Relaxed structures: I4/mmm OsAl2(001) on I213 Hg3S2Cl2(100)

8 cells of OsAl2(001) on 1 of Hg3S2Cl2(100), with [110] along [001]; the film is strained by +0.7% and +0.7% in the plane and −0.3% along its normal. The learned potential PET-MAD placed the film on the substrate, for up to three pairs of terminations. DFT then relaxed up to 6 Å on each side of the interface, with the rest of the substrate held and the rest of the film rigid, and the same atoms of each slab alone.

The interface (96 Al, 20 Cl, 30 Hg, 48 Os and 20 S atoms), relaxed in r2SCAN+rVV10:
214
Lattice="8.9731 0 0 0 8.9731 0 0 0 60.48" pbc="T T F"
S 4.592 0.156 7.118
S 4.634 4.394 7.061
Hg 2.245 4.48 7.094
S 8.828 4.58 7.064
S 8.874 8.822 7.103
Hg 2.245 0 7.223
Hg 8.64 2.159 7.253
Hg 4.815 6.817 7.255
Cl 2.144 2.444 9.28
Cl 2.34 6.532 9.284
Cl 6.85 2.377 9.55
Hg 4.575 3.957 9.489
Hg 8.89 5.017 9.489
Cl 6.606 6.593 9.557
Hg 6.73 8.972 11.22
S 4.328 0.159 11.551
S 0.159 8.814 11.551
Hg 0.484 2.243 11.71
Hg 4.003 6.73 11.71
S 4.328 4.328 11.869
S 0.159 4.645 11.869
Hg 6.73 4.487 12.194
Cl 6.836 2.138 13.848
Cl 6.624 6.836 13.848
Hg 4.487 0.484 13.953
Hg 0 8.489 13.953
Cl 2.138 2.138 14.059
Cl 2.349 6.836 14.059
Hg 2.243 4.487 15.713
S 4.645 4.328 16.038
S 8.814 4.645 16.038
Hg 8.489 2.243 16.197
Hg 4.97 6.73 16.197
S 4.645 0.159 16.356
S 8.814 8.814 16.356
Hg 2.243 0 16.68
Cl 2.138 2.349 18.334
Cl 2.349 6.624 18.334
Hg 4.487 4.003 18.44
Hg 0 4.97 18.44
Cl 6.836 2.349 18.546
Cl 6.624 6.624 18.546
Hg 6.73 0 20.2
S 4.328 0.159 20.524
S 0.159 8.814 20.524
Hg 0.484 2.243 20.683
Hg 4.003 6.73 20.683
S 4.328 4.328 20.842
S 0.159 4.645 20.842
Hg 6.73 4.487 21.167
Cl 6.833 2.097 22.813
Cl 6.628 6.877 22.812
Hg 4.507 0.499 22.924
Hg 8.955 8.475 22.924
Cl 2.143 2.08 23.068
Cl 2.346 6.893 23.069
Hg 2.247 4.486 24.83
S 4.63 4.373 24.973
S 8.838 4.601 24.973
Hg 8.611 2.244 25.106
Hg 4.853 6.73 25.106
S 4.634 0.145 25.347
S 8.829 8.829 25.347
Hg 2.245 0 25.57
Hg 4.583 4.351 27.619
Hg 8.886 4.627 27.618
Cl 2.191 2.058 27.837
Cl 2.306 6.92 27.838
Cl 6.775 1.972 27.872
Cl 6.695 7.007 27.872
Al 2.241 2.233 30.087
Al 6.745 2.235 30.082
Al 0.001 4.494 30.113
Al 4.496 4.485 30.113
Al 2.255 6.746 30.088
Al 6.725 6.744 30.082
Al 0.001 0.003 30.259
Al 4.495 0.003 30.259
Os 0.005 2.24 31.538
Os 4.491 2.235 31.536
Os 2.248 4.49 31.512
Os 6.735 4.49 31.52
Os 0.005 6.744 31.536
Os 4.491 6.74 31.538
Os 2.248 0.003 31.561
Os 6.735 0.003 31.573
Al 2.249 2.254 32.804
Al 6.734 2.255 32.805
Al 0.005 4.492 32.794
Al 4.491 4.488 32.794
Al 2.247 6.726 32.804
Al 6.735 6.725 32.805
Al 0.007 0.004 32.858
Al 4.489 0.002 32.858
Al 2.248 0.003 34.28
Al 6.735 0.003 34.279
Al 0.005 2.259 34.275
Al 4.492 2.258 34.275
Al 2.248 4.49 34.27
Al 6.735 4.49 34.27
Al 0.005 6.721 34.275
Al 4.491 6.72 34.275
Os 0.005 0.003 35.624
Os 4.491 0.003 35.624
Os 2.248 2.246 35.624
Os 6.735 2.246 35.624
Os 0.005 4.49 35.624
Os 4.491 4.49 35.624
Os 2.248 6.733 35.624
Os 6.735 6.733 35.624
Al 2.248 0.002 36.958
Al 6.734 0.002 36.958
Al 0.004 2.246 36.958
Al 4.491 2.246 36.958
Al 2.248 4.489 36.958
Al 6.734 4.489 36.958
Al 0.004 6.732 36.958
Al 4.491 6.732 36.958
Al 0.004 0.003 38.417
Al 4.491 0.003 38.417
Al 2.247 2.246 38.417
Al 6.734 2.246 38.417
Al 0.004 4.49 38.417
Al 4.491 4.49 38.417
Al 2.247 6.733 38.417
Al 6.734 6.733 38.417
Os 2.248 0.003 39.753
Os 6.735 0.003 39.753
Os 0.005 2.246 39.753
Os 4.491 2.246 39.753
Os 2.248 4.49 39.753
Os 6.735 4.49 39.753
Os 0.005 6.733 39.753
Os 4.491 6.733 39.753
Al 0.004 0.002 41.087
Al 4.491 0.002 41.087
Al 2.248 2.246 41.087
Al 6.734 2.246 41.087
Al 0.004 4.489 41.087
Al 4.491 4.489 41.087
Al 2.248 6.732 41.087
Al 6.734 6.732 41.087
Al 2.247 0.003 42.546
Al 6.734 0.003 42.546
Al 0.004 2.246 42.546
Al 4.491 2.246 42.546
Al 2.247 4.49 42.546
Al 6.734 4.49 42.546
Al 0.004 6.733 42.546
Al 4.491 6.733 42.546
Os 0.005 0.003 43.881
Os 4.491 0.003 43.881
Os 2.248 2.246 43.881
Os 6.735 2.246 43.881
Os 0.005 4.49 43.881
Os 4.491 4.49 43.881
Os 2.248 6.733 43.881
Os 6.735 6.733 43.881
Al 2.248 0.002 45.216
Al 6.734 0.002 45.216
Al 0.004 2.246 45.216
Al 4.491 2.246 45.216
Al 2.248 4.489 45.216
Al 6.734 4.489 45.216
Al 0.004 6.732 45.216
Al 4.491 6.732 45.216
Al 0.004 0.003 46.674
Al 4.491 0.003 46.674
Al 2.247 2.246 46.674
Al 6.734 2.246 46.674
Al 0.004 4.49 46.674
Al 4.491 4.49 46.674
Al 2.247 6.733 46.674
Al 6.734 6.733 46.674
Os 2.248 0.003 48.01
Os 6.735 0.003 48.01
Os 0.005 2.246 48.01
Os 4.491 2.246 48.01
Os 2.248 4.49 48.01
Os 6.735 4.49 48.01
Os 0.005 6.733 48.01
Os 4.491 6.733 48.01
Al 0.005 0.003 49.31
Al 4.492 0.003 49.31
Al 2.249 2.246 49.31
Al 6.735 2.246 49.31
Al 0.005 4.49 49.31
Al 4.492 4.49 49.31
Al 2.249 6.733 49.31
Al 6.735 6.733 49.31
Al 2.25 0.003 50.772
Al 6.736 0.003 50.772
Al 0.006 2.247 50.772
Al 4.493 2.247 50.772
Al 2.25 4.49 50.772
Al 6.736 4.49 50.772
Al 0.006 6.733 50.772
Al 4.493 6.733 50.772
Os 0.007 0.002 52.095
Os 4.494 0.002 52.095
Os 2.25 2.245 52.095
Os 6.737 2.245 52.095
Os 0.007 4.489 52.095
Os 4.494 4.489 52.095
Os 2.25 6.732 52.095
Os 6.737 6.732 52.095
Al 2.251 0.004 53.392
Al 6.737 0.004 53.392
Al 0.007 2.247 53.392
Al 4.494 2.247 53.392
Al 2.251 4.49 53.392
Al 6.737 4.49 53.392
Al 0.007 6.733 53.392
Al 4.494 6.733 53.392

The strained slab of I4/mmm OsAl2(001) alone (96 Al and 48 Os atoms), relaxed in r2SCAN+rVV10:
144
Lattice="8.9731 0 0 0 8.9731 0 0 0 38.4" pbc="T T F"
Al 0.005 0.006 7.58
Al 4.492 0.006 7.58
Al 2.248 2.25 7.58
Al 6.735 2.25 7.58
Al 0.005 4.493 7.58
Al 4.492 4.493 7.58
Al 2.248 6.736 7.58
Al 6.735 6.736 7.58
Os 2.248 0.006 8.926
Os 6.735 0.006 8.926
Os 0.005 2.25 8.926
Os 4.492 2.25 8.926
Os 2.248 4.493 8.926
Os 6.735 4.493 8.926
Os 0.005 6.736 8.926
Os 4.492 6.736 8.926
Al 0.005 0.006 10.227
Al 4.492 0.006 10.227
Al 2.248 2.25 10.227
Al 6.735 2.25 10.227
Al 0.005 4.493 10.227
Al 4.492 4.493 10.227
Al 2.248 6.736 10.227
Al 6.735 6.736 10.227
Al 2.249 0.006 11.676
Al 6.735 0.006 11.676
Al 0.006 2.249 11.676
Al 4.492 2.249 11.676
Al 2.249 4.493 11.676
Al 6.735 4.493 11.676
Al 0.006 6.736 11.676
Al 4.492 6.736 11.676
Os 0.006 0.006 13.006
Os 4.492 0.006 13.006
Os 2.249 2.249 13.006
Os 6.736 2.249 13.006
Os 0.006 4.492 13.006
Os 4.492 4.492 13.006
Os 2.249 6.736 13.006
Os 6.736 6.736 13.006
Al 2.248 0.005 14.341
Al 6.735 0.005 14.341
Al 0.005 2.248 14.341
Al 4.492 2.248 14.341
Al 2.248 4.492 14.341
Al 6.735 4.492 14.341
Al 0.005 6.735 14.341
Al 4.492 6.735 14.341
Al 0.005 0.006 15.799
Al 4.492 0.006 15.799
Al 2.248 2.249 15.799
Al 6.735 2.249 15.799
Al 0.005 4.492 15.799
Al 4.492 4.492 15.799
Al 2.248 6.736 15.799
Al 6.735 6.736 15.799
Os 2.249 0.006 17.135
Os 6.736 0.006 17.135
Os 0.006 2.249 17.135
Os 4.492 2.249 17.135
Os 2.249 4.492 17.135
Os 6.736 4.492 17.135
Os 0.006 6.736 17.135
Os 4.492 6.736 17.135
Al 0.005 0.005 18.469
Al 4.492 0.005 18.469
Al 2.248 2.248 18.469
Al 6.735 2.248 18.469
Al 0.005 4.492 18.469
Al 4.492 4.492 18.469
Al 2.248 6.735 18.469
Al 6.735 6.735 18.469
Al 2.248 0.006 19.928
Al 6.735 0.006 19.928
Al 0.005 2.249 19.928
Al 4.492 2.249 19.928
Al 2.248 4.492 19.928
Al 6.735 4.492 19.928
Al 0.005 6.736 19.928
Al 4.492 6.736 19.928
Os 0.006 0.006 21.264
Os 4.492 0.006 21.264
Os 2.249 2.249 21.264
Os 6.736 2.249 21.264
Os 0.006 4.492 21.264
Os 4.492 4.492 21.264
Os 2.249 6.736 21.264
Os 6.736 6.736 21.264
Al 2.248 0.005 22.598
Al 6.735 0.005 22.598
Al 0.005 2.248 22.598
Al 4.492 2.248 22.598
Al 2.248 4.492 22.598
Al 6.735 4.492 22.598
Al 0.005 6.735 22.598
Al 4.492 6.735 22.598
Al 0.005 0.006 24.057
Al 4.492 0.006 24.057
Al 2.248 2.249 24.057
Al 6.735 2.249 24.057
Al 0.005 4.492 24.057
Al 4.492 4.492 24.057
Al 2.248 6.736 24.057
Al 6.735 6.736 24.057
Os 2.249 0.006 25.393
Os 6.736 0.006 25.393
Os 0.006 2.249 25.393
Os 4.492 2.249 25.393
Os 2.249 4.492 25.393
Os 6.736 4.492 25.393
Os 0.006 6.736 25.393
Os 4.492 6.736 25.393
Al 0.006 0.006 26.693
Al 4.493 0.006 26.693
Al 2.25 2.249 26.693
Al 6.736 2.249 26.693
Al 0.006 4.492 26.693
Al 4.493 4.492 26.693
Al 2.25 6.736 26.693
Al 6.736 6.736 26.693
Al 2.251 0.006 28.154
Al 6.737 0.006 28.154
Al 0.007 2.249 28.154
Al 4.494 2.249 28.154
Al 2.251 4.493 28.154
Al 6.737 4.493 28.154
Al 0.007 6.736 28.154
Al 4.494 6.736 28.154
Os 0.008 0.005 29.478
Os 4.495 0.005 29.478
Os 2.251 2.248 29.478
Os 6.738 2.248 29.478
Os 0.008 4.492 29.478
Os 4.495 4.492 29.478
Os 2.251 6.735 29.478
Os 6.738 6.735 29.478
Al 2.252 0.006 30.774
Al 6.738 0.006 30.774
Al 0.008 2.25 30.774
Al 4.495 2.25 30.774
Al 2.252 4.493 30.774
Al 6.738 4.493 30.774
Al 0.008 6.736 30.774
Al 4.495 6.736 30.774

The interface (96 Al, 20 Cl, 30 Hg, 48 Os and 20 S atoms), relaxed in r2SCAN+rVV10:
214
Lattice="8.9731 0 0 0 8.9731 0 0 0 60.48" pbc="T T F"
Cl 2.184 2.167 7.08
Cl 2.663 6.208 7.296
Cl 7.026 6.639 7.451
Cl 6.431 2.483 7.76
Hg 0.351 6.099 7.881
Hg 3.851 3.179 8.39
Hg 6.71 0.138 9.167
S 0.14 8.861 9.522
S 4.303 0.095 9.562
Hg 0.505 2.275 9.581
Hg 4.116 6.69 9.834
S 0.291 4.597 10.041
Hg 6.897 4.441 10.219
S 4.5 4.388 10.351
Cl 6.867 2.016 11.844
Cl 6.644 6.919 11.87
Hg 4.47 0.482 11.97
Hg 8.966 8.519 11.95
Cl 2.138 2.138 12.068
Cl 2.349 6.836 12.068
Hg 2.243 4.487 13.722
S 4.645 4.328 14.047
S 8.814 4.645 14.047
Hg 8.489 2.243 14.206
Hg 4.97 6.73 14.206
S 4.645 0.159 14.365
S 8.814 8.814 14.365
Hg 2.243 0 14.69
Cl 2.138 2.349 16.343
Cl 2.349 6.624 16.343
Hg 4.487 4.003 16.449
Hg 0 4.97 16.449
Cl 6.836 2.349 16.555
Cl 6.624 6.624 16.555
Hg 6.73 0 18.209
S 4.328 0.159 18.534
S 0.159 8.814 18.534
Hg 0.484 2.243 18.692
Hg 4.003 6.73 18.692
S 4.328 4.328 18.851
S 0.159 4.645 18.851
Hg 6.73 4.487 19.176
Cl 6.836 2.138 20.83
Cl 6.624 6.836 20.83
Hg 4.487 0.484 20.936
Hg 0 8.489 20.936
Cl 2.138 2.138 21.041
Cl 2.349 6.836 21.041
Hg 2.243 4.487 22.695
S 4.645 4.328 23.02
S 8.814 4.645 23.02
Hg 8.489 2.243 23.179
Hg 4.97 6.73 23.179
S 4.64 0.152 23.329
S 8.818 8.821 23.329
Hg 2.243 0 23.542
Cl 2.195 2.408 25.154
Cl 2.272 6.574 25.157
Hg 4.693 3.957 25.442
Hg 8.767 5.024 25.441
Cl 6.811 2.341 25.526
Cl 6.634 6.646 25.548
Hg 6.697 0.038 27.435
Hg 2.171 2.187 27.7
S 4.335 4.715 27.75
Hg 2.257 6.862 27.699
S 0.051 0.018 27.795
S 4.369 0.083 27.796
S 0.034 4.265 27.765
Hg 6.68 4.608 28.557
Al 0.015 0.052 30.063
Al 4.403 0.074 30.065
Al 4.33 4.489 30.108
Al 0.087 4.608 30.104
Al 2.219 2.266 30.168
Al 2.196 6.833 30.166
Al 6.686 2.258 30.274
Al 6.705 6.849 30.271
Os 6.694 4.553 31.548
Os 2.208 0.063 31.582
Os 6.695 0.064 31.605
Os 4.459 2.304 31.588
Os 8.931 2.314 31.579
Os 2.209 4.549 31.597
Os 4.457 6.787 31.582
Os 8.934 6.797 31.589
Al 4.446 0.058 32.83
Al 8.944 0.071 32.829
Al 2.207 2.301 32.844
Al 4.469 4.55 32.833
Al 8.921 4.552 32.832
Al 2.21 6.8 32.844
Al 6.696 2.327 32.873
Al 6.695 6.777 32.871
Al 2.208 0.064 34.303
Al 6.695 0.065 34.303
Al 4.445 2.305 34.303
Al 8.945 2.308 34.304
Al 2.208 4.551 34.301
Al 6.695 4.551 34.314
Al 4.445 6.793 34.304
Al 8.945 6.797 34.303
Os 4.452 0.064 35.653
Os 8.938 0.064 35.653
Os 2.208 2.308 35.653
Os 6.695 2.308 35.653
Os 4.452 4.551 35.653
Os 8.938 4.551 35.653
Os 2.208 6.794 35.653
Os 6.695 6.794 35.653
Al 2.208 0.064 36.988
Al 6.694 0.064 36.988
Al 4.451 2.307 36.988
Al 8.938 2.307 36.988
Al 2.208 4.55 36.988
Al 6.694 4.55 36.988
Al 4.451 6.793 36.988
Al 8.938 6.793 36.988
Al 4.451 0.064 38.446
Al 8.938 0.064 38.446
Al 2.208 2.308 38.446
Al 6.694 2.308 38.446
Al 4.451 4.551 38.446
Al 8.938 4.551 38.446
Al 2.208 6.794 38.446
Al 6.694 6.794 38.446
Os 2.208 0.064 39.782
Os 6.695 0.064 39.782
Os 4.452 2.308 39.782
Os 8.938 2.308 39.782
Os 2.208 4.551 39.782
Os 6.695 4.551 39.782
Os 4.452 6.794 39.782
Os 8.938 6.794 39.782
Al 4.451 0.064 41.116
Al 8.938 0.064 41.116
Al 2.208 2.307 41.116
Al 6.694 2.307 41.116
Al 4.451 4.55 41.116
Al 8.938 4.55 41.116
Al 2.208 6.793 41.116
Al 6.694 6.793 41.116
Al 2.208 0.064 42.575
Al 6.694 0.064 42.575
Al 4.451 2.308 42.575
Al 8.938 2.308 42.575
Al 2.208 4.551 42.575
Al 6.694 4.551 42.575
Al 4.451 6.794 42.575
Al 8.938 6.794 42.575
Os 4.452 0.064 43.911
Os 8.938 0.064 43.911
Os 2.208 2.308 43.911
Os 6.695 2.308 43.911
Os 4.452 4.551 43.911
Os 8.938 4.551 43.911
Os 2.208 6.794 43.911
Os 6.695 6.794 43.911
Al 2.208 0.064 45.245
Al 6.694 0.064 45.245
Al 4.451 2.307 45.245
Al 8.938 2.307 45.245
Al 2.208 4.55 45.245
Al 6.694 4.55 45.245
Al 4.451 6.793 45.245
Al 8.938 6.793 45.245
Al 4.451 0.064 46.704
Al 8.938 0.064 46.704
Al 2.208 2.308 46.704
Al 6.694 2.308 46.704
Al 4.451 4.551 46.704
Al 8.938 4.551 46.704
Al 2.208 6.794 46.704
Al 6.694 6.794 46.704
Os 2.208 0.064 48.04
Os 6.695 0.064 48.04
Os 4.452 2.308 48.04
Os 8.938 2.308 48.04
Os 2.208 4.551 48.04
Os 6.695 4.551 48.04
Os 4.452 6.794 48.04
Os 8.938 6.794 48.04
Al 4.452 0.064 49.34
Al 8.939 0.064 49.34
Al 2.209 2.308 49.34
Al 6.696 2.308 49.34
Al 4.452 4.551 49.34
Al 8.939 4.551 49.34
Al 2.209 6.794 49.34
Al 6.696 6.794 49.34
Al 2.21 0.065 50.801
Al 6.697 0.065 50.801
Al 4.454 2.308 50.801
Al 8.94 2.308 50.801
Al 2.21 4.551 50.801
Al 6.697 4.551 50.801
Al 4.454 6.794 50.801
Al 8.94 6.794 50.801
Os 4.454 0.063 52.125
Os 8.941 0.063 52.125
Os 2.211 2.307 52.125
Os 6.697 2.307 52.125
Os 4.454 4.55 52.125
Os 8.941 4.55 52.125
Os 2.211 6.793 52.125
Os 6.697 6.793 52.125
Al 2.211 0.065 53.421
Al 6.698 0.065 53.421
Al 4.455 2.308 53.421
Al 8.941 2.308 53.421
Al 2.211 4.551 53.421
Al 6.698 4.551 53.421
Al 4.455 6.795 53.421
Al 8.941 6.795 53.421
